Relaxed structures from a DFT study of interstitial Co in ScAl7N8 (Cm)

They can include metastable forms and reference structures, such as a clean host or a free molecule. Learned potentials proposed many of the starting structures, and made any amorphous part.

A periodic cell (Al28CoN32Sc4, charge -3), relaxed in r2SCAN:
65
Lattice="-5.0116 6.3218 5.4805 5.0116 6.3218 -5.4805 -5.0257 6.3218 -5.484" pbc="T T T"
N -1.079 11.223 -9.72
Al 0.029 11.054 -8.253
N -0.592 9.505 -7.375
Al -2.494 9.501 -7.282
Al -2.363 12.622 -7.325
N -0.457 12.653 -7.274
Co -4.066 16.065 -6.183
N -2.72 6.409 -5.486
Al -4.93 9.495 -5.476
N 2.154 9.489 -5.505
N -2.812 12.647 -5.477
Sc -4.911 12.909 -5.503
Sc -4.874 18.653 -5.483
Al -0.062 6.413 -5.44
N -2.979 9.51 -5.436
Sc 0.083 9.501 -5.432
Al 2.685 7.847 -4.669
N -5.474 7.931 -4.624
N -5.507 11.073 -4.616
Al -2.29 14.176 -4.553
Al -2.388 7.936 -4.508
Al -2.405 11.088 -4.532
N -0.511 7.903 -4.38
N -0.525 11.142 -4.431
N -5.868 14.297 -4.344
N 2.142 7.765 -2.896
Al -4.952 7.878 -2.836
Al -4.957 11.112 -2.832
N -3.082 11.104 -2.77
N -3.064 14.259 -2.79
N -3.034 4.751 -2.734
N -3.074 7.909 -2.744
Al -4.991 14.274 -2.733
Al -0.026 4.803 -2.643
N 1.83 4.752 -2.56
Al 0.194 8.007 -2.559
Al 0.1 11.076 -2.623
N -5.482 9.499 -2.128
Al -7.361 9.389 -2.044
Al -2.425 3.178 -1.86
N -0.618 6.394 -1.895
Al -2.567 9.512 -1.872
Al -2.511 12.655 -1.854
N -0.641 12.655 -1.889
N -0.54 3.17 -1.819
Al -2.481 6.356 -1.85
N -0.725 9.544 -1.823
Al -7.397 12.652 -1.835
N -5.504 12.665 -1.848
N -7.322 9.389 -0.083
Sc -5.213 9.494 -0.054
N -3.157 12.72 -0.084
Al -4.951 6.282 0.04
N -3.047 6.302 -0.023
N -2.937 9.509 0.034
Al -0.883 9.631 0.287
Al -2.357 4.767 0.862
Al -7.539 11.038 0.853
Al -2.69 7.851 1.017
N -5.441 11.217 1.036
Al -2.87 11.208 1.04
N -5.4 7.756 1.063
N -2.939 4.797 2.658
Al -4.97 7.881 2.85
N -3.101 7.904 2.862

A periodic cell (Al56CoN64Sc8, charge +3), relaxed in r2SCAN:
129
Lattice="-10.0372 -6.3218 -0.0035 10.0372 -6.3218 0.0035 0.0141 -6.3218 10.9645" pbc="T T T"
N -2.948 -9.483 0.002
Al 0.046 -9.483 0.018
N 2.005 -9.483 0.021
Al -5.064 -6.369 -0.002
N -8.002 -6.337 0.009
Sc -0.03 -6.281 0.023
N 2.034 -6.307 0.013
Al 4.974 -6.275 0.002
N 1.956 -3.161 0.024
Sc -0.029 -0.041 0.024
N -2.934 -3.161 0.102
Al 7.369 -7.714 0.841
Al -2.669 -4.93 0.838
Al 2.54 -11.085 0.945
Al -2.457 -11.008 0.948
Al -2.457 -7.958 0.948
Al 2.54 -7.881 0.946
N -0.567 -10.989 0.98
N -0.567 -7.976 0.98
Al -7.485 -7.897 0.952
N -5.625 -7.829 0.999
N 4.452 -7.792 0.979
N -5.585 -4.852 0.975
N 4.412 -4.815 1.002
Al 2.552 -4.748 0.955
N -0.714 -4.56 1.048
N -0.714 -1.762 1.048
Co -1.78 -3.162 1.842
Al -4.983 -11.077 2.749
Al 0.05 -11.03 2.75
N 7.001 -7.952 2.724
Al -4.983 -7.888 2.749
Al 0.05 -7.936 2.749
Al 5.009 -7.891 2.746
Al -5.028 -4.753 2.743
N -3.036 -4.692 2.721
Al 0.07 -14.175 2.801
N -3.071 -11.087 2.752
N 1.958 -11.048 2.76
N -8.105 -7.917 2.763
N -3.071 -7.879 2.752
N 1.958 -7.918 2.76
Al 0.07 -4.791 2.801
N 1.932 -4.727 2.766
N -0.624 -9.483 3.543
N -5.623 -6.316 3.541
N 4.414 -6.328 3.545
N -0.743 -3.161 3.468
Al -2.418 -12.618 3.679
N -0.517 -12.63 3.673
Al 2.523 -12.634 3.657
Al -7.439 -9.483 3.669
N -5.535 -9.483 3.665
Al -2.508 -9.483 3.651
Al 2.578 -9.483 3.673
N 4.53 -9.483 3.681
Al -2.418 -6.347 3.679
N -0.516 -6.336 3.672
Al 2.523 -6.333 3.657
Al 7.328 -9.483 3.874
N -2.953 -12.657 5.481
Al 0.043 -12.643 5.534
N 1.985 -12.648 5.499
Sc 5.004 -12.646 5.497
N -8.003 -9.483 5.471
Al -4.981 -9.483 5.517
N -3.027 -9.483 5.503
Sc -0.011 -9.483 5.49
N 2.067 -9.483 5.486
Sc 10.011 -9.483 5.458
N -2.953 -6.309 5.481
Al 0.043 -6.323 5.534
N 1.985 -6.318 5.499
Sc 5.004 -6.32 5.497
Al 4.976 -9.483 5.578
N 6.939 -9.483 5.625
Al 2.546 -14.243 6.433
Al -2.473 -11.076 6.434
Al 2.534 -11.056 6.44
Al -7.492 -11.045 6.43
Al -2.473 -7.889 6.434
Al 2.535 -7.91 6.44
Al -2.472 -14.195 6.47
N -0.585 -14.15 6.471
N -0.592 -11.163 6.48
Al 7.565 -11.092 6.474
N -5.606 -10.965 6.471
N 4.41 -10.986 6.492
N -5.606 -8 6.47
N 4.41 -7.98 6.491
N -0.592 -7.802 6.481
N -0.585 -4.815 6.471
N -3.092 -14.244 8.247
Al 0.034 -14.217 8.242
N 1.934 -14.211 8.241
Al -10.003 -11.071 8.239
N -8.103 -11.077 8.238
Al 0.028 -11.094 8.229
N 1.922 -11.075 8.248
Al -5.004 -11.05 8.23
Al 5.035 -11.044 8.242
Al -5.003 -7.916 8.23
Al 0.028 -7.872 8.23
N 1.922 -7.891 8.248
Al 5.035 -7.921 8.242
N -3.085 -11.05 8.264
N 6.946 -11.043 8.251
N -3.084 -7.916 8.264
N -5.643 -9.483 9.028
N 4.385 -9.483 9.043
Al -2.433 -15.805 9.143
Al 2.505 -15.805 9.116
Al -2.517 -12.67 9.096
Al -7.479 -12.645 9.131
N -5.567 -12.646 9.138
N -0.627 -12.65 9.061
Al 2.558 -12.643 9.135
N 4.471 -12.641 9.142
Al 7.521 -12.617 9.099
Al -2.427 -9.483 9.127
N -0.53 -9.483 9.147
Al 2.511 -9.483 9.113
N -0.627 -6.316 9.061
N -0.519 -15.805 9.152
N -3.089 -12.755 10.927
N 6.949 -12.533 10.931
Al 0.086 -9.483 10.918
Sc 4.97 -15.805 10.955
Sc 5.035 -9.483 10.964

A periodic cell (Al56CoN64Sc8, charge +1, atomic moments summing to 2 μB), relaxed in r2SCAN:
129
Lattice="-10.0372 -6.3218 -0.0035 10.0372 -6.3218 0.0035 0.0141 -6.3218 10.9645" pbc="T T T"
Al 0.044 -9.483 0.026
N 2.002 -9.483 0.017
Al -5.036 -6.35 0.008
Al 5.003 -6.294 0.012
N -2.941 -3.161 0.016
N 1.987 -3.161 0.012
Al 2.566 -11.077 0.945
Al -2.461 -11.019 0.946
Al -7.485 -7.889 0.943
Al -2.46 -7.946 0.946
Al 2.566 -7.889 0.945
Al 7.46 -7.76 0.865
Al -2.578 -4.884 0.861
Al 2.553 -4.755 0.947
N -0.578 -10.968 0.987
N -0.577 -7.997 0.986
N -5.612 -7.823 0.994
N 4.459 -7.802 0.987
N -5.578 -4.842 0.982
N 4.426 -4.821 0.997
N -0.592 -4.686 0.968
N -0.591 -1.637 0.968
Co -1.578 -3.162 1.829
Al -4.982 -11.077 2.748
Al 0.043 -11.036 2.745
Al -4.982 -7.888 2.747
Al 0.043 -7.93 2.745
Al -4.99 -4.763 2.748
Al 0.07 -14.193 2.779
N -3.072 -11.076 2.754
N 1.955 -11.048 2.754
N -8.088 -7.917 2.757
N -3.072 -7.89 2.754
N 1.954 -7.918 2.754
Al 5.048 -7.881 2.752
N 6.974 -7.882 2.762
N -3.064 -4.762 2.758
Al 0.071 -4.773 2.779
N 1.95 -4.728 2.76
N -0.619 -9.483 3.545
N -5.635 -6.323 3.543
N 4.403 -6.321 3.547
Al 2.522 -12.639 3.647
Al -2.503 -9.483 3.645
Al 2.522 -6.327 3.647
N -0.634 -3.161 3.593
Al -2.424 -12.627 3.668
N -0.51 -12.628 3.669
Al -7.442 -9.483 3.662
N -5.53 -9.483 3.664
Al 2.589 -9.483 3.66
N 4.52 -9.483 3.671
Al -2.424 -6.338 3.667
N -0.51 -6.338 3.669
Al 7.416 -9.483 3.807
Sc 0.022 -15.804 5.501
N -2.943 -12.645 5.485
Al 0.044 -12.642 5.52
N 1.994 -12.648 5.498
Sc 5.021 -12.644 5.486
N -7.949 -9.483 5.48
Al -4.973 -9.483 5.511
N -3.019 -9.483 5.5
Sc 0.002 -9.483 5.481
N 2.076 -9.483 5.48
Al 5.01 -9.482 5.546
N -2.943 -6.32 5.484
Al 0.043 -6.323 5.52
N 1.994 -6.318 5.498
Sc 5.021 -6.321 5.486
N 6.959 -9.483 5.586
Al -2.459 -14.199 6.45
Al 2.569 -14.239 6.43
Al -2.458 -11.076 6.43
Al 2.549 -11.053 6.43
Al -7.468 -11.048 6.426
Al -2.458 -7.889 6.43
Al 2.549 -7.912 6.43
N -0.578 -14.13 6.475
N -0.576 -11.156 6.471
Al 7.579 -11.088 6.453
N -5.587 -10.97 6.47
N 4.427 -10.98 6.482
N -5.586 -7.996 6.47
N 4.427 -7.985 6.482
N -0.576 -7.809 6.472
N -0.578 -4.835 6.474
N -3.078 -14.242 8.24
Al 0.041 -14.208 8.232
N 1.948 -14.212 8.236
Al -9.996 -11.079 8.229
N -8.09 -11.075 8.233
N -3.069 -11.051 8.245
Al 0.037 -11.088 8.227
N 1.941 -11.079 8.24
Al -4.979 -11.045 8.229
Al 5.052 -11.043 8.233
N 6.959 -11.045 8.243
Al -4.979 -7.92 8.229
N -3.069 -7.915 8.244
Al 0.036 -7.877 8.227
N 1.941 -7.887 8.241
Al 5.052 -7.922 8.233
N -0.623 -12.648 9.029
N -5.633 -9.483 9.024
N 4.398 -9.483 9.031
N -0.623 -6.318 9.029
Al -2.425 -15.804 9.135
N -0.507 -15.804 9.146
Al 2.521 -15.805 9.12
Al -2.504 -12.659 9.103
Al -7.45 -12.642 9.127
N -5.541 -12.645 9.131
Al 2.587 -12.646 9.13
N 4.497 -12.642 9.135
Al 7.533 -12.629 9.106
Al -2.423 -9.483 9.133
N -0.513 -9.483 9.131
Al 2.519 -9.483 9.113
N -3.072 -12.726 10.938
Sc -10.003 -12.629 10.948
N 6.966 -12.561 10.942
Al 0.089 -9.483 10.931
N -2.937 -15.805 10.955
Sc 5.021 -15.805 10.957
Sc 0.035 -12.659 10.952
N -7.936 -12.642 10.959
N 2.102 -12.645 10.963
Sc 5.029 -9.483 10.964

A periodic cell (Al56CoN64Sc8, charge -1), relaxed in r2SCAN:
129
Lattice="-10.0372 -6.3218 -0.0035 10.0372 -6.3218 0.0035 0.0141 -6.3218 10.9645" pbc="T T T"
Sc -5.021 -9.484 0.023
Al 0.028 -9.488 0.016
N 1.993 -9.488 0.019
Sc 5.006 -9.486 0.001
N -7.962 -6.317 0.009
Al -4.986 -6.316 0.044
N 2.074 -6.34 0.018
Al 5.056 -6.338 0.05
Al 0.036 -3.168 0.017
N 1.986 -3.168 0.037
Al -2.478 -11.051 0.928
Al -7.472 -7.886 0.946
Al -2.481 -7.925 0.929
Al 7.593 -7.908 0.891
Al -2.457 -4.753 0.89
Al 2.569 -4.769 0.949
N -0.573 -4.671 0.946
N -0.56 -1.664 0.941
Al 2.567 -11.082 0.952
N -0.595 -10.969 0.974
N -0.6 -8.008 0.977
Al 2.569 -7.894 0.96
N -5.594 -7.803 1.003
N 4.451 -7.818 1.015
N -5.59 -4.832 1.01
N 4.447 -4.842 0.993
N -3.078 -11.075 2.74
Al 0.015 -11.053 2.728
N 1.914 -11.06 2.746
Al -9.954 -7.901 2.695
N -8.061 -7.902 2.745
N -3.08 -7.899 2.747
Al 0.003 -7.92 2.733
N 1.898 -7.908 2.75
N 7.039 -7.872 2.681
N -3.033 -4.791 2.684
Al 0.083 -4.758 2.699
N 1.967 -4.75 2.743
Al -4.996 -11.081 2.765
Al -4.995 -7.879 2.77
Al 5.084 -7.872 2.797
Al -4.955 -4.736 2.78
N -0.472 -3.171 3.424
N -0.623 -9.49 3.546
Al 7.721 -9.522 3.479
N 4.377 -6.301 3.546
Al -2.416 -12.65 3.63
N -0.505 -12.649 3.631
Al 2.518 -12.639 3.646
Al -2.517 -9.491 3.637
Al 2.514 -9.481 3.586
N 4.369 -9.487 3.612
N -5.633 -6.306 3.569
Al -2.442 -6.324 3.64
N -0.531 -6.325 3.641
Al 2.515 -6.328 3.646
Al -7.487 -9.491 3.668
N -5.553 -9.48 3.657
Co 5.942 -9.072 4.703
N 7.6 -9.486 5.442
N 1.933 -12.686 5.475
N -2.848 -12.599 5.461
Al 0.003 -12.649 5.488
Sc 5.021 -12.584 5.512
N -8.013 -9.51 5.477
Al -4.999 -9.528 5.502
N -3.03 -9.476 5.487
Sc 0.042 -9.48 5.467
N 2.17 -9.505 5.522
Sc 9.879 -9.488 5.472
Sc 5.103 -6.564 5.451
N -2.932 -6.324 5.473
Al 0.01 -6.323 5.49
N 1.923 -6.322 5.474
Al 4.197 -9.535 5.743
Al 2.53 -14.277 6.404
Al -2.407 -14.198 6.396
Al -7.472 -11.069 6.392
N -5.576 -11.063 6.416
Al -2.453 -11.056 6.409
Al 7.625 -11.077 6.412
N -5.603 -8.003 6.439
Al -2.469 -7.894 6.407
N -0.517 -14.082 6.505
Al 2.367 -11.198 6.531
N -0.539 -11.126 6.468
N -0.568 -7.834 6.465
Al 2.383 -7.807 6.53
N -0.535 -4.892 6.501
N 4.196 -11.124 6.648
N 4.184 -7.933 6.672
N -3.099 -14.247 8.204
Al 0.059 -14.206 8.233
N 1.965 -14.22 8.25
Al -9.977 -11.095 8.224
N -8.071 -11.095 8.237
Al -4.993 -11.08 8.185
N -3.074 -11.059 8.218
N 6.929 -11.047 8.206
Al -4.998 -7.934 8.208
N -3.083 -7.918 8.217
Al -5.008 -14.253 8.276
Al -0.028 -11.089 8.264
N 1.856 -11.102 8.332
Al 5.024 -11.068 8.282
Al -0.037 -7.888 8.261
N 1.846 -7.887 8.329
N -0.652 -12.665 9.034
N -5.625 -9.508 9.008
N -0.659 -6.31 9.028
Al -2.439 -15.808 9.103
N -0.512 -15.812 9.133
Al 2.532 -15.822 9.12
Al -2.528 -12.665 9.1
Al 7.504 -12.634 9.102
Al -2.465 -9.491 9.123
N 4.373 -9.502 9.076
Al 2.592 -12.667 9.168
N 4.503 -12.677 9.182
Al -7.444 -12.647 9.157
N -5.532 -12.645 9.18
N -0.561 -9.49 9.151
Al 2.485 -9.492 9.151
N -2.941 -15.809 10.935
Sc 0.017 -12.669 10.944
N -2.945 -9.49 10.944
Sc 0.018 -6.309 10.937
N -3.029 -12.661 10.955
N 7.013 -12.638 10.956

A periodic cell (Al56CoN64Sc8, charge -2, atomic moments summing to 0.4 μB), relaxed in r2SCAN:
129
Lattice="-10.0372 -6.3218 -0.0035 10.0372 -6.3218 0.0035 0.0141 -6.3218 10.9645" pbc="T T T"
Sc -5.029 -9.479 0.027
Al 0.026 -9.486 0.013
N 1.993 -9.482 0.02
Sc 5.006 -9.483 0.024
N -7.957 -6.304 0.021
N 2.076 -6.339 0.019
Al 0.039 -3.164 0.011
N 1.985 -3.16 0.041
Al -4.988 -6.299 0.063
Al 5.048 -6.337 0.056
Al -2.484 -11.052 0.92
Al -7.472 -7.879 0.949
Al -2.485 -7.923 0.921
Al 7.59 -7.908 0.886
Al -2.445 -4.761 0.866
Al 2.565 -4.765 0.948
N -0.559 -4.675 0.924
N -0.561 -1.658 0.928
Al 2.584 -11.072 0.97
N -0.603 -10.966 0.969
N -0.606 -8.007 0.97
Al 2.573 -7.89 0.969
N -5.595 -7.798 1.005
N 4.451 -7.811 1.029
N -5.575 -4.82 1.049
N 4.443 -4.838 0.997
N -2.99 -4.818 2.642
N -3.085 -11.076 2.73
Al 0.002 -11.056 2.725
N 1.893 -11.056 2.747
Al -9.962 -7.904 2.689
N -8.07 -7.896 2.743
N -3.087 -7.901 2.737
Al -0.006 -7.915 2.726
N 1.881 -7.899 2.747
N 7.04 -7.885 2.67
Al 0.081 -4.756 2.687
N 1.966 -4.746 2.74
Al -5.004 -11.078 2.772
Al -5.005 -7.871 2.777
Al 5.085 -7.874 2.831
Al 5.123 -11.03 2.872
N -0.476 -3.172 3.406
N -0.633 -9.487 3.535
Al 7.709 -9.549 3.472
Al -2.43 -12.66 3.625
N -0.517 -12.65 3.618
Al -2.528 -9.491 3.629
Al 2.493 -9.474 3.585
N 4.32 -9.458 3.603
N -5.656 -6.312 3.566
Al -2.433 -6.327 3.63
N -0.524 -6.324 3.633
N 4.367 -6.292 3.554
Al 2.506 -12.633 3.653
Al -7.49 -9.485 3.668
N -5.557 -9.476 3.659
Al 2.508 -6.323 3.652
Co 5.922 -9.136 4.712
N -2.834 -12.571 5.45
N 7.627 -9.514 5.411
N 1.908 -12.677 5.479
Al -0.026 -12.649 5.484
Sc 5.049 -12.487 5.489
N -8.016 -9.495 5.474
Al -5.003 -9.504 5.509
N -3.025 -9.47 5.481
Sc 0.021 -9.478 5.458
N 2.14 -9.493 5.524
Sc 9.852 -9.485 5.462
Sc 5.104 -6.594 5.457
N -2.895 -6.343 5.463
Al -0.001 -6.318 5.488
N 1.911 -6.307 5.479
Al 4.18 -9.513 5.767
Al -2.459 -14.215 6.343
Al 2.541 -14.261 6.398
Al -7.469 -11.051 6.393
Al 7.625 -11.085 6.384
N -5.576 -11.039 6.423
Al -2.458 -11.049 6.403
N -5.593 -7.966 6.43
Al -2.47 -7.894 6.403
N -0.549 -14.078 6.499
Al 2.339 -11.188 6.535
N -0.541 -11.116 6.47
N -0.562 -7.836 6.469
Al 2.345 -7.795 6.539
N -0.531 -4.895 6.51
N 4.152 -11.101 6.68
N 4.132 -7.911 6.705
N -3.112 -14.246 8.19
Al 0.049 -14.203 8.215
N 1.961 -14.209 8.245
Al -9.975 -11.091 8.223
N -8.071 -11.088 8.244
Al -4.998 -11.063 8.188
N -3.076 -11.055 8.213
N 6.922 -11.047 8.192
Al -5 -7.924 8.197
N -3.081 -7.914 8.214
Al -5.019 -14.241 8.281
Al -0.038 -11.082 8.265
N 1.841 -11.095 8.346
Al 5.013 -11.06 8.286
Al -0.046 -7.885 8.265
N 1.829 -7.875 8.351
N -0.659 -12.664 9.025
N -5.622 -9.491 9.022
N -0.664 -6.304 9.032
Al -2.446 -15.803 9.088
N -0.515 -15.808 9.129
Al 2.535 -15.809 9.119
Al -2.536 -12.669 9.085
Al 7.499 -12.628 9.097
Al -2.476 -9.488 9.121
N 4.368 -9.492 9.085
Al 2.593 -12.66 9.168
N 4.504 -12.672 9.187
Al -7.44 -12.636 9.167
N -5.53 -12.628 9.193
N -0.573 -9.485 9.151
Al 2.481 -9.484 9.155
N -2.945 -15.81 10.925
N -3.032 -12.667 10.938
Sc 0.021 -12.674 10.933
Sc -10.013 -12.624 10.934
N 7.005 -12.636 10.95
N -2.942 -9.49 10.938

A periodic cell (Al56CoN64Sc8, atomic moments summing to 1 μB), relaxed in r2SCAN:
129
Lattice="-10.0372 -6.3218 -0.0035 10.0372 -6.3218 0.0035 0.0141 -6.3218 10.9645" pbc="T T T"
Sc 0.015 -12.526 0.009
N -2.853 -9.475 0.039
Sc 0.008 -6.408 0.02
Al -5.011 -6.316 0.001
Al 5.027 -6.327 0.006
Al 0.019 -3.153 0.017
N 1.983 -3.162 0.005
Al -0.882 -9.46 0.281
Al 2.626 -11.096 0.948
Al -7.488 -7.896 0.923
Al 2.615 -7.883 0.941
Al 7.556 -7.926 0.924
Al 2.548 -4.752 0.926
Al -2.486 -4.706 0.923
N -0.58 -1.631 0.946
Al -2.645 -11.184 1.048
N -5.582 -7.828 0.977
N 4.489 -7.764 1.016
N -5.541 -4.88 1.017
N 4.451 -4.816 0.979
N -0.586 -4.67 0.952
Al -2.654 -7.767 1.051
N -0.818 -11.065 1.16
N -0.823 -7.869 1.161
N 1.909 -11.042 2.724
N -8.106 -7.91 2.73
N 1.907 -7.924 2.722
Al 0.016 -4.727 2.722
N 1.93 -4.732 2.733
Al 0.017 -1.586 2.719
N -3.173 -11.089 2.838
Al 0.002 -11.048 2.797
Al -5.06 -7.88 2.776
N -3.174 -7.872 2.841
Al 0.001 -7.909 2.798
Al 5.07 -7.879 2.752
N 6.975 -7.882 2.762
Al -4.966 -4.763 2.753
N -3.062 -4.756 2.761
Al 4.978 -4.763 2.778
N -5.683 -6.303 3.544
N 4.355 -6.339 3.546
N -0.618 -3.156 3.522
Al 2.48 -12.63 3.622
Al -7.489 -9.482 3.634
N -0.656 -9.479 3.582
Al 2.573 -9.482 3.631
Al 7.539 -9.479 3.64
Al 2.48 -6.335 3.619
Al -2.437 -12.652 3.679
N -0.524 -12.655 3.691
N -5.584 -9.482 3.663
Al -2.545 -9.481 3.665
N 4.497 -9.481 3.653
Al -2.437 -6.309 3.68
N -0.525 -6.303 3.689
N -2.943 -12.652 5.492
Al 0.039 -12.65 5.52
N 1.982 -12.631 5.474
Sc 5.023 -12.626 5.459
N -7.973 -9.481 5.456
Al -4.977 -9.482 5.496
N -3.026 -9.482 5.516
Sc 0 -9.485 5.503
N 2.067 -9.482 5.459
Al 5.048 -9.481 5.502
N 7.011 -9.482 5.5
N -2.944 -6.313 5.492
Al 0.04 -6.317 5.515
N 1.983 -6.331 5.474
Sc 5.023 -6.337 5.459
Sc -0.007 -3.16 5.467
Al -2.455 -14.21 6.426
Al 2.574 -14.219 6.367
Al -7.463 -11.063 6.364
Al -2.445 -11.085 6.426
Al 7.58 -11.077 6.428
N -5.582 -10.983 6.43
Al 2.546 -11.045 6.413
N -5.583 -7.981 6.429
Al -2.444 -7.88 6.424
Al 2.546 -7.918 6.413
N -0.572 -14.137 6.479
N -0.566 -11.166 6.481
N 4.428 -10.964 6.462
N 4.428 -7.998 6.462
N -0.565 -7.802 6.477
N -0.575 -4.832 6.468
N -3.099 -14.229 8.227
Al 0.072 -14.206 8.227
N 1.999 -14.19 8.168
N -8.039 -11.085 8.167
Al -4.919 -11.073 8.177
N -3.032 -11.07 8.226
Al 0.034 -11.086 8.248
N 1.949 -11.073 8.232
Al 5.034 -11.05 8.215
N 6.937 -11.059 8.23
Al -4.917 -7.887 8.176
N -3.032 -7.896 8.224
Al 0.033 -7.887 8.246
N 1.948 -7.89 8.231
Al 5.035 -7.913 8.215
Al 0.063 -4.783 8.212
Al 2.744 -15.786 8.937
N -5.466 -9.479 8.912
N -0.605 -12.663 9.046
N 4.41 -9.481 9.034
N -0.61 -6.318 9.038
Al -2.513 -15.805 9.062
N -0.635 -15.816 9.079
Al -7.443 -12.637 9.117
N -5.532 -12.637 9.118
Al -2.49 -12.65 9.123
Al 2.594 -12.645 9.121
N 4.505 -12.647 9.122
Al 7.546 -12.64 9.125
Al -2.455 -9.482 9.146
N -0.525 -9.486 9.14
Al 2.513 -9.481 9.12
Co 0.904 -15.937 10.144
N 2.554 -15.812 10.931
Sc -4.977 -15.804 10.952
Sc 4.898 -15.805 10.952
N 6.964 -12.664 10.957
N -7.922 -12.647 10.952
N -3.075 -12.612 10.953
N 2.107 -12.649 10.954
N -2.984 -9.477 10.958

A periodic cell (Al56CoN64Sc8, charge +2, atomic moments summing to 1 μB), relaxed in r2SCAN:
129
Lattice="-10.0372 -6.3218 -0.0035 10.0372 -6.3218 0.0035 0.0141 -6.3218 10.9645" pbc="T T T"
Al 0.036 -9.483 0.019
N 1.99 -9.483 0.018
Sc 5.013 -9.482 0.004
Al -5.056 -6.359 0.002
N -7.97 -6.324 -0.002
N 2.067 -6.319 0.002
Al 4.981 -6.285 0.005
N 1.97 -3.161 0.018
N -2.889 -3.161 0.1
Al 2.551 -11.075 0.943
Al -2.467 -11.009 0.946
Al -2.467 -7.957 0.946
Al -7.488 -7.891 0.945
Al 2.551 -7.89 0.943
Al 7.433 -7.702 0.873
Al -2.606 -4.941 0.87
Al 2.549 -4.752 0.948
N -0.581 -10.976 0.984
N -0.581 -7.989 0.983
N -5.622 -7.825 0.996
N 4.452 -7.802 0.98
N -5.585 -4.841 0.975
N 4.415 -4.818 0.999
N -0.639 -4.652 0.994
N -0.638 -1.668 0.993
Co -1.707 -3.161 1.798
Al -4.99 -11.076 2.748
Al 0.04 -11.031 2.746
Al -4.99 -7.889 2.748
Al 0.04 -7.935 2.746
Al 5.021 -7.876 2.749
N 6.966 -7.894 2.749
Al -5.016 -4.768 2.745
N -3.071 -4.751 2.746
Al 0.066 -14.166 2.765
N -3.079 -11.078 2.753
N 1.951 -11.048 2.755
N -8.103 -7.915 2.758
N -3.079 -7.889 2.753
N 1.95 -7.918 2.755
Al 0.066 -4.8 2.765
N 1.935 -4.729 2.761
N -0.628 -9.483 3.545
N -5.641 -6.324 3.544
N 4.397 -6.32 3.548
N -0.717 -3.161 3.451
Al -2.433 -12.619 3.677
N -0.522 -12.627 3.67
Al 2.515 -12.636 3.651
Al -7.447 -9.483 3.661
N -5.541 -9.483 3.665
Al -2.512 -9.483 3.65
Al 2.58 -9.483 3.663
N 4.523 -9.483 3.67
Al -2.433 -6.347 3.678
N -0.522 -6.338 3.67
Al 2.515 -6.33 3.652
Al 7.34 -9.483 3.813
Sc -0.029 -3.161 5.426
N -2.956 -12.646 5.488
Al 0.036 -12.643 5.523
N 1.982 -12.648 5.498
Sc 5.004 -12.649 5.492
N -8.001 -9.483 5.468
Al -4.984 -9.483 5.515
N -3.031 -9.483 5.505
Sc -0.009 -9.483 5.485
N 2.068 -9.483 5.481
N -2.956 -6.32 5.489
Al 0.037 -6.322 5.523
N 1.982 -6.318 5.498
Sc 5.004 -6.316 5.492
Al 4.989 -9.483 5.556
N 6.951 -9.483 5.587
Al 2.543 -14.244 6.428
Al -2.471 -11.073 6.437
Al 2.538 -11.055 6.433
Al -7.494 -11.043 6.425
Al -2.471 -7.892 6.437
Al 2.538 -7.91 6.432
Al -2.472 -14.198 6.452
N -0.585 -14.153 6.456
N -0.589 -11.161 6.474
Al 7.565 -11.089 6.456
N -5.608 -10.963 6.474
N 4.415 -10.982 6.481
N -5.608 -8.002 6.473
N 4.415 -7.983 6.481
N -0.589 -7.804 6.474
N -0.584 -4.812 6.455
N -3.089 -14.245 8.236
Al 0.033 -14.22 8.224
N 1.936 -14.214 8.238
Al -10.004 -11.068 8.221
N -8.101 -11.073 8.235
Al 0.03 -11.093 8.225
N 1.928 -11.077 8.242
Al -4.996 -11.044 8.232
Al 5.039 -11.043 8.233
N 6.948 -11.042 8.24
Al -4.996 -7.92 8.232
Al 0.03 -7.873 8.225
N 1.928 -7.888 8.242
Al 5.04 -7.922 8.233
N -3.08 -11.044 8.264
N -3.081 -7.921 8.264
N -0.631 -12.654 9.031
N -5.635 -9.482 9.043
N 4.387 -9.482 9.033
N -0.631 -6.311 9.031
Al -2.436 -15.805 9.137
N -0.521 -15.805 9.145
Al 2.512 -15.805 9.123
Al -2.516 -12.668 9.096
Al -7.464 -12.642 9.124
N -5.555 -12.646 9.131
Al 2.573 -12.645 9.127
N 4.483 -12.641 9.135
Al 7.522 -12.619 9.099
Al -2.413 -9.483 9.141
N -0.516 -9.483 9.139
Al 2.51 -9.483 9.112
N -3.087 -12.747 10.929
N 6.95 -12.54 10.932
Al 0.085 -9.483 10.93
N -2.943 -15.805 10.958
Sc 0.016 -12.648 10.953
Sc 5.024 -9.483 10.96
Sc 0.017 -6.317 10.953
